Relaxed structures: amorphous SiO2/HfO2 with an oxide layer of 75% Al and 25% In

Each slab has the added oxide between SiO2 below and HfO2 above. Learned potentials melted, quenched and relaxed it. DFT then relaxed only its middle, for up to 12 steps.

A slab (Al6Hf24In2O108Si24), relaxed in r2SCAN:
164
Lattice="10.5 0 0 0 10.5 0 0 0 29" pbc="T T F"
O 4.413 2.258 5.455
O 3.94 5.146 5.505
O 2.058 3.404 5.644
O 4.41 7.723 5.759
O 5.436 10.142 5.846
O 2.868 0.084 5.916
O 1.858 6.798 5.914
Si 3.628 3.621 5.989
O 9.622 7.086 5.963
O 7.02 7.79 6.121
Si 4.308 0.776 6.204
O 0.536 1.276 6.152
Si 3.434 6.524 6.241
O 0.703 9.109 6.333
Si 5.616 8.594 6.41
O 10.113 3.799 6.484
Si 0.883 2.815 6.573
O 7.891 5.193 6.594
Si 0.564 7.515 6.591
Si 8.194 6.815 6.715
Si 1.424 10.497 6.652
O 8.135 2.381 7.306
Si 8.693 3.921 7.258
O 3.928 3.719 7.578
O 4.317 1.161 7.795
O 3.536 6.479 7.851
O 5.439 8.671 8.027
O 1.507 2.741 8.089
O 0.491 7.145 8.187
O 1.609 0.13 8.274
O 6.822 0.281 8.323
O 8.406 7.182 8.295
Si 4.563 2.6 8.532
Si 7.302 1.797 8.59
O 6.127 2.892 8.63
O 8.848 4.271 8.818
Si 1.221 1.483 9.076
Si 9.74 7.282 9.234
Si 6.03 9.64 9.177
Si 3.828 6.538 9.418
O 10.232 1.302 9.623
O 5.105 5.572 9.697
O 3.989 3.049 9.986
O 3.71 8.01 9.978
O 7.159 8.839 9.994
O 7.871 2.059 10.082
O 4.912 10.12 10.197
O 10.128 5.973 10.275
O 2.124 1.427 10.43
Si 9.115 4.561 10.374
O 9.696 8.406 10.361
O 2.897 5.546 10.539
Si 4.315 4.484 10.663
Si 9.233 1.677 10.912
O 10.014 3.381 10.972
O 7.82 5.062 11.128
Si 8.336 9.098 11.06
O 8.786 0.076 11.248
Si 4.09 9.075 11.235
In 1.168 6.648 11.698
Si 2.447 1.034 11.94
O 2.424 8.344 11.947
O 5.084 4.295 12.011
O 3.613 10.432 12.135
O 5.158 8.296 12.163
Al 6.696 4.835 12.436
O 7.839 8.348 12.404
O 9.14 1.918 12.583
O 1.2 0.199 12.655
O 2.719 2.408 12.779
Si 6.419 7.904 13.121
Si 1.644 9.192 13.148
O 0.329 8.175 13.242
O 6.389 6.303 13.353
O 7.483 3.796 13.599
Al 7.811 2.073 13.802
In 10.487 2.994 13.849
O 6.515 0.997 14.164
O 9.996 4.887 14.213
Si 3.105 2.672 14.371
O 6.216 8.715 14.517
O 2.429 9.191 14.535
O 3.918 3.995 14.646
Al 9.928 8.019 14.805
O 8.545 7.017 14.894
O 3.614 1.285 15.086
O 9.118 1.917 15.052
O 1.621 2.574 15.123
Hf 5.313 0 15.295
Hf 8.235 5.06 15.308
O 9.016 9.422 15.415
Hf 4.896 5.305 15.908
O 0.642 7.407 15.928
Al 9.498 0.482 16.045
O 6.833 3.717 16.036
O 3.719 6.925 16.036
O 6.612 6.299 16.208
Al 2.151 1.23 16.39
Hf 7.427 8.117 16.38
Hf 2.417 8.302 16.358
O 0.668 0.219 16.561
O 5.686 1.206 16.788
Al 7.019 2.287 16.978
O 5.863 9.292 16.999
O 3.134 10.203 17.058
O 9.026 5.08 17.196
O 8.336 1.001 17.254
O 4.579 4.612 17.593
O 1.276 5.056 17.629
O 8.817 7.703 17.736
Hf 0.045 6.681 17.896
O 1.819 1.944 18.049
O 1.391 8.327 18.207
Hf 4.987 0.19 18.576
O 7.231 2.837 18.657
Hf 1.493 10.345 18.742
O 4.562 2.039 18.788
Hf 1.305 3.749 19.018
Hf 8.444 4.502 19.049
O 9.784 2.918 19.232
Hf 8.533 1.228 19.273
Hf 4.952 3.84 19.329
O 10.177 0.084 19.58
O 6.742 0.191 19.593
O 10.195 5.455 19.615
O 6.631 5.068 19.709
O 3.24 10.292 19.654
O 3.079 4.411 19.768
O 1.415 1.455 21.336
O 4.917 1.452 21.334
O 8.417 1.452 21.334
O 1.415 6.705 21.343
O 4.915 6.703 21.338
O 8.42 6.702 21.341
O 1.418 4.179 21.536
O 4.917 4.178 21.534
O 8.419 4.177 21.534
O 1.418 9.428 21.533
O 4.918 9.427 21.531
O 8.422 9.426 21.533
Hf 3.168 0.042 21.819
Hf 6.67 0.04 21.818
Hf 10.169 0.042 21.82
Hf 3.167 5.293 21.826
Hf 6.669 5.291 21.825
Hf 10.168 5.293 21.828
Hf 1.417 2.705 22.922
Hf 4.917 2.703 22.919
Hf 8.418 2.703 22.92
Hf 1.418 7.958 22.926
Hf 4.919 7.956 22.922
Hf 8.42 7.955 22.924
O 3.17 1.411 23.289
O 6.668 1.411 23.288
O 10.165 1.41 23.293
O 3.167 3.851 23.349
O 6.668 3.851 23.347
O 10.168 3.85 23.35
O 3.173 6.662 23.298
O 6.665 6.663 23.293
O 10.166 6.66 23.302
O 3.167 9.104 23.346
O 6.67 9.104 23.345
O 10.17 9.102 23.349

A slab (Al6Hf24In2O108Si24), relaxed in r2SCAN:
164
Lattice="10.5 0 0 0 10.5 0 0 0 29" pbc="T T F"
O 0.461 9.756 5.429
O 0.655 1.933 5.534
O 9.621 7.134 5.624
O 3.019 0.403 5.861
O 9.746 4.379 5.928
Si 1.363 0.512 6.038
Si 9.87 8.713 6.122
O 8.379 9.39 6.112
Si 10.28 2.947 6.519
O 5.738 10.232 6.541
Si 9.252 5.818 6.572
Si 4.124 10.233 6.919
O 7.651 5.815 6.977
O 3.642 8.702 6.98
O 8.962 2.128 7.057
O 4.944 6.432 7.055
Si 7.14 9.61 7.169
O 2.16 6.698 7.518
O 0.056 8.493 7.575
O 1.25 0.537 7.654
Si 3.674 7.267 7.69
O 0.745 3.134 7.834
Si 6.43 6.566 7.77
O 6.796 8.162 7.833
O 10.139 5.967 7.928
Si 0.728 7.141 8.171
O 7.773 0.113 8.283
O 4.055 0.388 8.412
Si 8.644 1.46 8.509
Si 0.999 1.764 8.691
O 10.078 1.288 9.28
O 6.143 5.999 9.291
O 3.961 7.389 9.285
O 2.184 1.785 9.744
O 0.905 7.505 9.697
Si 3.729 1.246 9.761
O 7.895 2.119 9.845
O 4.546 2.571 10.173
Si 5.139 6.853 10.246
O 8.891 7.431 10.681
O 6.119 7.992 10.879
O 3.861 0.191 10.984
Si 10.491 7.604 11.013
O 4.333 5.942 11.377
Si 8.063 2.245 11.476
In 3.743 3.791 11.586
Si 7.533 7.514 11.61
O 3.1 8.228 11.703
O 0.392 9.009 11.715
O 7.161 3.541 11.791
O 0.548 6.345 11.823
O 1.721 3.909 11.887
O 9.574 2.536 12.095
O 7.025 6.053 12.127
Si 3.603 9.659 12.141
O 7.501 1.01 12.443
Al 3.407 6.838 12.633
Si 0.984 5.093 12.727
Si 6.663 4.641 12.844
O 7.957 8.483 12.783
O 5.088 4.175 13.185
O 4.865 9.533 13.157
Si 0.736 9.615 13.177
O 2.4 10.223 13.185
O 10.386 0.442 13.329
O 2.372 5.7 13.482
Si 10.02 1.986 13.586
O 10.244 4.881 13.699
Si 7.475 1.039 14.106
O 7.351 4.705 14.276
O 3.84 7.407 14.293
O 0.554 8.512 14.268
O 8.691 2.043 14.519
O 0.698 2.584 14.501
Al 7.868 8.394 14.483
Si 4.907 8.646 14.556
O 6.067 1.557 14.653
O 3.187 2.174 14.712
Al 8.925 5.333 14.748
Al 3.088 0.378 14.829
O 6.259 7.946 14.895
O 7.941 10.153 14.981
O 8.984 7.154 15.13
Al 2.924 5.935 15.213
In 5.055 3.222 15.274
Si 1.883 2.854 15.554
O 4.374 9.826 15.586
O 1.692 0.018 15.694
O 2.073 4.424 15.814
Al 0.09 7.793 15.816
O 4.494 5.186 15.921
O 1.568 6.803 16.005
O 9.037 4.615 16.286
O 10.197 9.238 16.911
O 4.453 2.013 17.043
O 1.837 2.257 17.078
Hf 8.412 10.343 17.224
O 6.695 9.18 17.282
Hf 1.222 0.238 17.538
Hf 5.166 0.089 17.583
O 6.961 1.236 17.571
O 9.902 1.248 17.627
O 10.185 6.855 17.581
O 6.812 6.357 17.741
O 3.378 7.083 17.729
Hf 1.55 5.729 17.82
Hf 4.88 5.6 17.945
Hf 8.696 5.413 17.962
O 3.204 10.305 18.062
O 0.176 4.437 18.503
O 3.048 4.498 18.47
Hf 3.373 2.549 18.723
O 5.461 3.871 18.674
O 8.299 3.797 19.007
Hf 6.764 7.998 19.049
O 8.509 9.28 18.991
Hf 10.114 2.615 19.138
O 1.279 9.325 19.124
Hf 6.791 2.473 19.177
Hf 10.178 8.138 19.164
Hf 3.208 8.443 19.19
O 5.111 9.237 19.197
O 4.987 1.405 19.537
O 1.51 1.694 19.478
O 1.485 6.813 19.566
O 5.061 6.753 19.639
O 8.544 6.785 19.643
O 8.516 1.44 19.732
O 10.258 7.937 21.25
O 3.252 2.686 21.253
O 6.754 2.687 21.254
O 10.255 2.684 21.256
O 3.256 7.936 21.251
O 6.758 7.937 21.25
O 3.255 0.159 21.446
O 6.757 0.161 21.448
O 10.255 0.158 21.45
O 3.256 5.409 21.449
O 6.753 5.409 21.448
O 10.252 5.409 21.45
Hf 1.504 1.273 21.738
Hf 5.006 1.274 21.735
Hf 8.507 1.274 21.739
Hf 1.504 6.523 21.734
Hf 5.005 6.524 21.735
Hf 8.502 6.523 21.736
Hf 3.254 3.936 22.838
Hf 6.752 3.937 22.838
Hf 10.254 3.937 22.84
Hf 3.255 9.187 22.836
Hf 6.756 9.188 22.836
Hf 10.255 9.184 22.837
O 1.505 2.641 23.211
O 5.004 2.64 23.208
O 8.506 2.642 23.211
O 1.504 7.891 23.205
O 5.007 7.893 23.206
O 8.505 7.892 23.207
O 1.504 5.082 23.261
O 5.004 5.083 23.263
O 8.501 5.082 23.264
O 1.505 10.332 23.263
O 5.004 10.333 23.26
O 8.504 10.334 23.265

A slab (Al6Hf24In2O108Si24), relaxed in r2SCAN:
164
Lattice="10.5 0 0 0 10.5 0 0 0 29" pbc="T T F"
O 3.448 8.718 5.37
O 0.634 7.739 5.524
O 6.03 9.548 5.499
O 8.596 8.468 5.858
O 4.009 0.845 5.966
O 7.993 0.663 6.131
Si 2.166 7.961 6.095
Si 4.506 9.771 6.081
O 9.42 3.087 6.249
O 9.349 5.873 6.341
O 2.666 6.396 6.322
Si 7.485 9.611 6.272
O 3.148 3.468 6.433
Si 9.773 7.464 6.414
O 10.472 0.589 6.515
Si 9.185 1.55 6.809
Si 3.411 1.947 7.028
Si 2.521 4.906 7.03
Si 9.834 4.478 7.055
O 0.948 4.583 7.203
O 1.863 9.152 7.21
Si 1.078 0.036 7.571
O 2.069 1.305 7.687
O 4.611 9.432 7.678
O 7.209 9.273 7.835
O 10.144 7.732 7.991
O 4.399 2.02 8.326
O 8.902 1.745 8.409
O 3.348 5.159 8.387
O 9.188 4.302 8.543
Si 5.838 8.989 8.633
O 0.243 10.16 8.911
O 5.655 7.423 9.021
O 6.746 2.625 9.171
Si 8.344 3.019 9.228
Si 10.425 8.629 9.309
Si 5.532 1.526 9.412
O 5.847 10.397 9.562
Si 3.503 4.978 9.959
O 1.271 8.1 10.027
O 5.092 5.2 10.274
O 9.161 8.422 10.322
O 3.035 3.504 10.411
O 7.647 6.217 10.373
Si 6.038 6.517 10.374
O 8.686 3.139 10.797
O 2.569 6.012 10.752
O 4.966 1.813 10.907
O 10.318 6.234 11.092
Si 8.875 7.017 11.132
Si 1.316 6.938 11.153
Si 3.616 2.444 11.471
O 2.493 1.308 11.756
O 5.714 7.159 11.825
Si 8.616 3.252 12.391
O 8.39 7.312 12.639
O 1.519 7.529 12.605
O 4.017 3.23 12.851
O 1.733 4.424 12.947
O 0.406 10.468 12.915
Si 1.962 0.495 13.036
O 9.29 1.938 13.029
O 7.083 3.278 12.978
O 9.322 4.539 13.015
Al 5.537 6.495 13.396
O 8.237 10.017 13.403
O 2.823 9.736 13.48
Si 9.503 0.469 13.583
Si 3.194 4.412 13.565
O 3.981 5.808 13.616
Al 0.308 4.803 13.809
Al 7.866 8.411 13.828
Al 1.9 8.365 14.028
O 2.026 1.513 14.313
Si 6.762 3.642 14.51
O 6.524 5.316 14.521
O 6.12 7.832 14.54
O 0.746 6.263 14.726
O 5.496 2.873 15.094
O 9.731 0.558 15.231
O 0.279 3.592 15.211
O 2.974 4.16 15.242
O 3.083 7.895 15.308
O 0.649 8.822 15.341
O 8.559 7.862 15.371
O 7.912 3.299 15.616
Al 10.184 7.125 15.842
O 5.077 0.017 15.91
Hf 1.949 2.518 15.908
In 2.549 6.052 16.082
Hf 7.124 6.527 16.115
Hf 4.74 8.652 16.089
O 8.958 5.686 16.166
Si 0.118 10.127 16.198
Al 5.251 1.684 16.263
Hf 9.467 3.794 16.672
O 4.746 6.357 16.706
O 1.086 0.722 16.986
O 3.72 2.173 17.118
O 6.483 8.265 17.228
O 0.814 6.606 17.251
O 9.849 9.275 17.377
O 1.046 3.386 17.588
O 6.143 1.824 17.887
O 6.78 5.386 17.948
O 9.246 2.082 18.108
O 4.071 8.849 18.169
O 9.502 5.042 18.444
O 2.827 5.408 18.412
Hf 4.775 5.59 18.554
Hf 0.687 1.873 18.926
Hf 4.34 1.905 18.998
Hf 0.907 5.473 18.98
Hf 6.192 8.854 19.093
Hf 7.638 1.769 19.198
Hf 9.423 8.911 19.211
O 2.566 0.976 19.282
O 7.809 10.202 19.296
O 7.909 7.565 19.411
Hf 7.96 5.449 19.541
O 4.85 3.724 19.644
In 2.738 9.45 19.577
O 0.042 0.052 19.789
O 5.174 0.157 19.782
O 5.246 7.105 19.774
O 0.146 7.263 19.795
O 0.438 3.621 19.904
O 7.811 3.555 19.94
O 1.409 1.928 21.393
O 6.659 1.918 21.394
O 1.411 5.416 21.388
O 6.66 5.42 21.391
O 1.411 8.919 21.392
O 6.661 8.914 21.393
O 4.133 1.917 21.587
O 9.382 1.922 21.584
O 4.135 5.417 21.584
O 9.384 5.42 21.581
O 4.135 8.917 21.584
O 9.386 8.923 21.587
Hf -0.001 0.173 21.877
Hf 5.25 0.167 21.878
Hf 0.002 3.671 21.874
Hf 5.25 3.669 21.877
Hf 0.002 7.169 21.872
Hf 5.253 7.167 21.877
Hf 2.665 1.919 22.975
Hf 7.915 1.92 22.977
Hf 2.666 5.417 22.973
Hf 7.918 5.418 22.974
Hf 2.666 8.916 22.974
Hf 7.917 8.918 22.976
O 1.372 0.175 23.346
O 6.622 0.168 23.347
O 1.374 3.675 23.35
O 6.625 3.672 23.347
O 1.375 7.168 23.344
O 3.812 0.166 23.4
O 9.063 0.171 23.402
O 3.815 3.668 23.401
O 9.066 3.67 23.4
O 3.815 7.167 23.401
O 6.625 7.169 23.351
O 9.066 7.168 23.397

A slab (Al6Hf24In2O108Si24), relaxed in r2SCAN:
164
Lattice="10.5 0 0 0 10.5 0 0 0 29" pbc="T T F"
O 0.962 0.732 5.522
O 6.463 9.793 5.468
O 8.982 10.395 5.529
O 8.366 7.775 5.706
O 3.79 0.089 5.75
O 9.45 2.54 5.77
O 7.145 3.904 5.849
Si 7.912 9.303 6.047
Si 9.97 1.032 6.13
O 9.337 5.275 6.079
O 4.889 5.607 6.152
O 4.597 8.189 6.197
Si 5.062 9.721 6.306
Si 2.286 0.317 6.386
O 4.737 3.018 6.392
Si 8.681 3.822 6.417
Si 5.747 4.28 6.584
Si 9.066 6.73 6.761
Si 4.341 6.861 7.057
O 0.046 7.358 7.091
O 1.889 9.407 7.098
O 2.49 1.681 7.26
O 2.732 6.909 7.403
Si 3.699 2.698 7.582
O 9.979 0.842 7.745
Si 1.471 7.931 7.655
O 7.829 9.237 7.681
O 5.452 10.163 7.845
O 8.748 3.639 8.037
O 8.011 6.479 8.021
O 3.157 4.156 8.122
O 6.177 4.528 8.135
O 5.326 6.929 8.367
Si 6.609 5.971 8.742
Si 6.807 9.943 8.736
O 4.516 2.015 8.801
O 0.675 4.201 8.761
O 7.703 0.754 9.153
Si 9.333 0.785 9.223
O 1.271 8.163 9.243
Si 9.728 3.667 9.309
Si 2.145 3.999 9.41
O 9.762 2.172 9.954
O 2.318 2.471 10.02
O 9.9 9.964 9.984
O 6.327 9.34 10.126
Si 3.821 1.856 10.251
Si 0.137 8.553 10.314
O 6.622 5.907 10.35
O 9.583 7.327 10.425
O 9.227 4.681 10.454
O 2.438 5.018 10.637
O 4.027 0.287 10.681
Si 5.418 10.11 11.233
O 4.457 2.75 11.435
Si 9.537 5.995 11.361
O 0.885 8.628 11.747
Al 6.764 5.794 12.046
O 6.207 0.744 12.073
O 0.438 5.781 12.134
O 5.051 8.813 12.115
Si 1.947 5.198 12.185
O 8.385 6.155 12.468
Hf 5.555 2.418 13.011
O 1.923 3.803 13.043
O 6.186 4.411 13.038
O 2.892 6.188 13.058
Si 0.485 8.98 13.256
O 5.777 6.663 13.419
O 9.419 9.174 13.482
O 1.284 10.364 13.539
Si 5.298 8.255 13.571
O 4.558 1.012 14.246
O 1 7.785 14.32
O 6.553 9.025 14.317
O 7.069 2.008 14.399
Si 5.432 5.173 14.444
O 3.953 8.531 14.384
O 4.351 3.821 14.482
Al 2.837 7.156 14.537
Hf 2.577 0.802 14.568
Al 2.529 4.007 14.64
Al 8.3 8.845 14.711
Hf 6.249 0.43 15.387
O 4.383 6.109 15.389
O 1.813 2.486 15.522
O 6.817 5.027 15.494
O 8.717 7.369 15.541
O 1.912 5.379 15.593
O 8.176 10.158 15.939
O 9.693 2.681 16.005
In 7.719 3.107 16.053
Hf 0.393 6.883 16.142
O 2.406 10.328 16.114
O 2.454 7.692 16.309
Al 7.872 6.151 16.487
Si 0.584 2.39 16.727
O 6.133 1.899 16.817
O 9.495 5.453 16.884
O 5.269 10.037 16.933
Hf 3.348 5.941 17.196
O 10.395 8.332 17.435
Hf 3.435 9.246 17.374
O 0.409 0.987 17.592
O 0.99 3.538 17.811
O 4.478 4.417 17.82
O 4.481 7.532 17.838
Hf 8.989 9.937 17.851
O 6.926 6.183 17.971
O 1.477 6.286 18.113
O 7.955 3.734 18.254
O 7.717 8.613 18.387
Hf 5.453 0.924 18.519
O 3.482 0.988 18.451
O 7.723 0.79 18.589
Hf 9.959 4.498 18.639
Hf 6.023 4.596 18.935
O 2.22 9.13 18.974
Hf 6.05 7.863 19.129
Hf 0.68 7.844 19.235
In 1.602 0.65 19.338
Al 7.967 2.261 19.449
O 6.125 2.608 19.64
O 5.161 9.634 19.574
O 10.184 9.698 19.639
O 9.674 2.706 19.71
O 9.954 6.213 19.694
O 5.196 6.15 19.83
O 3.158 0.932 21.309
O 8.411 0.938 21.294
O 3.159 4.421 21.316
O 8.411 4.433 21.295
O 3.161 7.92 21.308
O 8.413 7.931 21.292
O 0.436 0.934 21.504
O 5.681 0.933 21.492
O 0.436 4.432 21.507
O 5.683 4.431 21.498
O 0.439 7.934 21.499
O 5.685 7.93 21.488
Hf 4.564 2.681 21.794
Hf 9.82 2.684 21.786
Hf 4.566 6.18 21.793
Hf 9.822 6.184 21.782
Hf 4.568 9.68 21.786
Hf 9.823 9.683 21.784
Hf 1.904 0.929 22.895
Hf 7.152 0.934 22.877
Hf 1.902 4.428 22.899
Hf 7.155 4.434 22.88
Hf 1.903 7.929 22.893
Hf 7.154 7.933 22.875
O 8.443 6.187 23.247
O 8.442 9.684 23.244
O 0.751 2.681 23.323
O 3.195 2.674 23.273
O 6.003 2.683 23.314
O 8.442 2.687 23.252
O 0.751 6.184 23.32
O 3.194 6.178 23.268
O 6.004 6.187 23.314
O 0.752 9.681 23.321
O 3.195 9.675 23.256
O 6.003 9.683 23.307

A slab (Al6Hf24In2O108Si24), relaxed in r2SCAN:
164
Lattice="10.5 0 0 0 10.5 0 0 0 29" pbc="T T F"
O 3.967 4.629 5.408
O 3.258 1.998 5.643
O 1.226 3.705 5.699
O 4.621 7.228 5.741
Si 2.859 3.557 6.003
O 6.643 5.344 6.071
Si 5.016 5.669 6.155
O 6.356 9.007 6.405
O 9.648 1.973 6.471
O 9.304 4.615 6.451
O 8.404 7.239 6.509
O 3.869 9.921 6.46
O 8.76 9.915 6.632
Si 10.417 3.417 6.682
Si 4.815 8.59 6.675
Si 8.084 5.656 6.836
Si 3.644 0.997 6.89
Si 7.81 8.662 7.037
Si 8.967 0.831 7.42
O 5.014 1.647 7.479
O 2.965 3.715 7.614
O 4.716 5.544 7.733
O 2.458 1.23 8.032
O 7.546 1.38 7.978
O 0.539 3.223 8.2
O 4.599 8.04 8.204
O 2.336 6.853 8.388
O 8.011 5.58 8.464
Si 6.07 1.26 8.626
Si 2.073 2.758 8.567
Si 3.93 6.607 8.63
O 9.85 0.458 8.715
O 7.625 8.585 8.67
O 5.637 10.237 8.994
O 10.43 6.488 9.188
O 0.984 8.976 9.28
Si 1.239 7.402 9.453
Si 9.071 5.758 9.668
O 5.767 2.301 9.784
Si 6.696 9.305 9.805
Si 0.126 10.18 9.95
O 2.447 3.12 10.066
O 4.099 6.132 10.16
O 9.394 4.284 10.304
O 7.528 10.478 10.597
O 1.04 0.716 10.854
O 8.36 6.597 10.864
O 6.028 8.28 10.857
O 1.84 7.244 10.964
O 9.81 9.43 11.131
Si 5.829 2.827 11.285
O 6.938 3.985 11.29
Si 3.134 6.395 11.45
Si 2.878 3.478 11.568
Si 8.521 3.741 11.554
O 8.744 2.136 11.708
O 4.46 3.401 11.808
Si 7.707 0.886 11.918
O 2.506 4.993 11.965
O 6.283 1.588 12.241
Si 1.327 1.02 12.442
Si 8.181 6.322 12.45
Si 5.599 7.847 12.38
O 2.244 2.343 12.495
O 4.085 7.24 12.454
O 8.75 4.821 12.775
Al 9.448 9.16 12.761
O 6.628 6.63 12.89
O 8.133 10.345 13.116
O 9.049 7.473 13.189
O 2.144 10.263 13.2
O 5.737 9.099 13.339
O 0.101 1.226 13.454
O 10.482 9 14.197
Al 6.839 9.887 14.409
Si 1.462 9.636 14.544
O 3.005 5.682 14.835
O 6.38 0.982 14.969
Al 9.408 7.739 15.142
O 2.453 2.704 15.225
O 8.718 2.779 15.32
O 2.193 8.398 15.264
O 7.878 8.707 15.274
In 0.42 2.031 15.389
O 8.709 6.095 15.439
Hf 4.252 1.731 15.5
Al 3.396 7.136 15.563
O 5.188 3.422 15.661
In 6.777 6.795 15.739
O 5.022 7.72 15.717
Al 2.432 4.415 15.826
O 1.265 0.081 15.85
O 0.652 4.563 15.898
Al 7.482 1.79 16.071
O 4.404 10.29 16.097
Hf 9.345 4.354 16.487
O 10.123 7.981 16.84
O 7.956 0.423 17.125
O 10.262 2.5 17.34
O 6.525 5.464 17.317
O 3.873 2.124 17.402
O 3.319 4.783 17.383
O 3.133 7.496 17.371
Hf 1.478 8.947 17.43
O 6.854 2.637 17.494
Hf 4.777 9.046 17.554
Hf 5.169 3.84 17.699
O 6.792 8.189 17.683
Hf 8.639 9.228 17.967
O 9.15 5.172 18.263
O 2.937 9.944 18.342
O 0.071 10.121 18.253
O 5.373 0.038 18.802
Hf 10.254 1.458 19.026
Hf 3.22 6.139 19
Hf 6.614 6.608 19.035
Hf 3.516 1.199 19.099
Hf 6.984 1.289 19.057
Hf 10.425 6.338 19.172
O 1.501 5.214 19.342
O 5.036 5.224 19.296
O 1.389 7.814 19.256
O 4.947 7.74 19.433
O 1.644 2.04 19.493
O 5.143 2.531 19.541
O 8.595 7.596 19.465
O 8.399 10.38 19.532
O 8.596 2.516 19.597
O 3.317 1.321 21.183
O 6.813 1.323 21.181
O 10.312 1.321 21.178
O 3.316 6.571 21.181
O 6.809 6.572 21.183
O 10.315 6.57 21.179
O 3.317 3.848 21.374
O 6.811 3.849 21.375
O 10.316 3.846 21.374
O 3.317 9.098 21.375
O 6.812 9.1 21.373
O 10.314 9.098 21.374
Hf 1.566 2.732 21.661
Hf 5.064 2.731 21.666
Hf 8.563 2.732 21.663
Hf 1.565 7.984 21.66
Hf 5.065 7.981 21.664
Hf 8.563 7.983 21.663
Hf 3.317 0.067 22.766
Hf 6.815 0.069 22.765
Hf 10.315 0.071 22.763
Hf 3.316 5.318 22.765
Hf 6.813 5.317 22.767
Hf 10.316 5.318 22.762
O 1.561 1.364 23.135
O 5.068 1.362 23.141
O 8.567 1.362 23.138
O 1.562 6.612 23.132
O 5.064 6.611 23.139
O 8.566 6.609 23.133
O 1.568 4.17 23.189
O 5.063 4.168 23.196
O 8.564 4.168 23.189
O 1.567 9.422 23.187
O 5.065 9.419 23.192
O 8.564 9.42 23.189

A slab (Al6Hf24In2O108Si24), relaxed in r2SCAN:
164
Lattice="10.5 0 0 0 10.5 0 0 0 29" pbc="T T F"
O 2.502 4.258 5.281
O 5.231 5.897 5.503
O 10.445 3.09 5.7
Si 3.899 4.96 5.931
O 7.493 2.953 6.125
O 7.966 6.501 6.16
Si 1.437 3.488 6.294
O 4.702 3.563 6.258
Si 9.06 3.06 6.64
Si 6.396 6.218 6.647
O 0.376 6.528 6.673
O 3.147 6.063 6.904
O 2.119 2.193 6.958
Si 6.14 3.351 7.008
Si 9.309 6.097 7.043
O 9.16 4.525 7.285
O 5.918 7.503 7.503
O 6.425 4.864 7.585
Si 1.668 5.991 7.594
O 9.197 1.808 7.673
O 1.319 4.409 7.654
O 5.834 2.175 8.077
O 5.696 10.062 8.242
O 3.481 0.656 8.323
Si 2.323 1.757 8.511
O 9.209 6.753 8.491
Si 5.029 0.92 8.742
Si 6.169 8.598 8.663
O 7.749 8.847 8.854
O 0.892 1.212 9.033
O 1.892 6.64 9.073
Si 9.854 1.72 9.156
Si 8.832 7.849 9.588
O 2.978 2.738 9.688
O 5.34 8.097 9.934
O 9.062 0.613 10.048
O 9.729 3.052 10.053
O 10.355 8.179 10.092
O 4.952 1.131 10.346
O 10.359 5.486 10.293
Si 0.778 6.813 10.263
O 8.085 7.217 10.88
Si 3.975 2.334 10.973
Si 9.596 4.307 11.058
O 7.95 4.601 11.187
O 5.071 3.448 11.458
Si 5.241 7.731 11.475
Si 8.897 0.617 11.636
O 1.488 6.787 11.67
Si 7.498 6.037 11.802
O 5.903 6.284 11.764
O 7.266 0.96 12.106
O 3.783 7.892 12.055
O 3.133 1.841 12.241
O 8.682 9.576 12.18
O 6.033 8.901 12.332
O 9.844 1.497 12.521
O 10.043 4.274 12.592
Si 2.523 7.175 12.805
Si 7.203 9.908 12.766
In 6.273 2.777 12.926
O 8.012 6.069 13.368
O 3.074 5.92 13.6
O 1.848 8.335 13.673
Al 3.361 1.366 13.902
O 3.804 10.197 14.031
O 1.315 0.483 14.15
Al 10.402 1.478 14.159
O 6.956 9.959 14.325
O 5.083 1.999 14.378
O 7.821 3.113 14.367
Hf 9.44 4.685 14.461
O 5.635 6.945 14.451
Si 1.198 9.432 14.64
Hf 5.04 8.946 14.666
O 0.384 3.086 14.821
Al 7.266 6.65 14.925
O 10.187 8.989 14.944
Al 4.146 5.952 14.951
O 10.351 6.178 15.188
O 9.098 1.042 15.336
O 2.881 2.426 15.297
O 4.921 4.592 15.636
Si 8.138 2.307 15.788
O 3.67 7.479 15.791
O 7.97 8.023 15.768
Si 1.649 3.284 15.885
O 7.91 5.385 15.896
O 2.087 4.83 16.078
O 1.944 9.392 16.095
Hf 4.905 2.751 16.311
O 5.652 9.618 16.326
Hf 7.829 9.944 16.343
O 6.905 1.51 16.487
Hf 9.964 7.632 16.517
O 8.952 3.3 16.745
Si 2.624 8.144 16.836
O 1.25 2.86 17.399
O 1.426 7.147 17.358
O 3.989 1.353 17.544
O 9.78 9.495 17.465
O 6.392 3.639 17.816
Hf 8.24 4.986 17.902
O 3.734 3.848 17.966
Hf 1.913 5.101 18.078
O 8.752 6.967 18.102
O 3.473 8.722 18.052
O 7.143 9.567 18.206
In 5.036 10.128 18.245
O 10.388 4.849 18.337
Al 5.025 4.979 18.678
O 6.472 6.063 18.709
O 3.551 6.188 18.964
O 9.267 1.222 19.116
Hf 0.012 2.812 19.141
Hf 3.286 2.212 19.293
Hf 7.268 7.916 19.338
Hf 0.004 10.053 19.272
O 1.47 1.195 19.376
Hf 6.844 2.405 19.432
O 5.283 1.18 19.657
O 8.519 3.714 19.685
Al 3.413 7.904 19.669
O 1.849 3.774 19.806
O 5.206 8.619 19.843
O 1.76 8.9 19.886
O 5.302 3.752 19.963
O 8.897 8.983 19.964
O 0.009 2.462 21.505
O 3.506 2.462 21.505
O 7.008 2.464 21.504
O 0.01 7.712 21.507
O 3.507 7.712 21.508
O 7.011 7.713 21.507
O 0.014 4.989 21.702
O 3.513 4.988 21.701
O 7.014 4.991 21.699
O 0.013 10.238 21.701
O 3.512 10.238 21.701
O 7.013 10.239 21.698
Hf 1.762 3.874 21.991
Hf 5.263 3.875 21.989
Hf 8.763 3.876 21.989
Hf 1.762 9.124 21.993
Hf 5.262 9.126 21.99
Hf 8.762 9.125 21.991
Hf 0.013 1.211 23.089
Hf 3.513 1.211 23.09
Hf 7.013 1.211 23.088
Hf 0.015 6.46 23.091
Hf 3.515 6.459 23.091
Hf 7.014 6.46 23.091
O 1.763 0.062 23.515
O 5.264 0.064 23.514
O 8.762 0.063 23.515
O 1.759 2.504 23.464
O 5.26 2.505 23.46
O 8.76 2.505 23.46
O 1.765 5.312 23.516
O 5.265 5.313 23.515
O 8.764 5.314 23.515
O 1.76 7.753 23.466
O 5.26 7.754 23.463
O 8.762 7.755 23.465
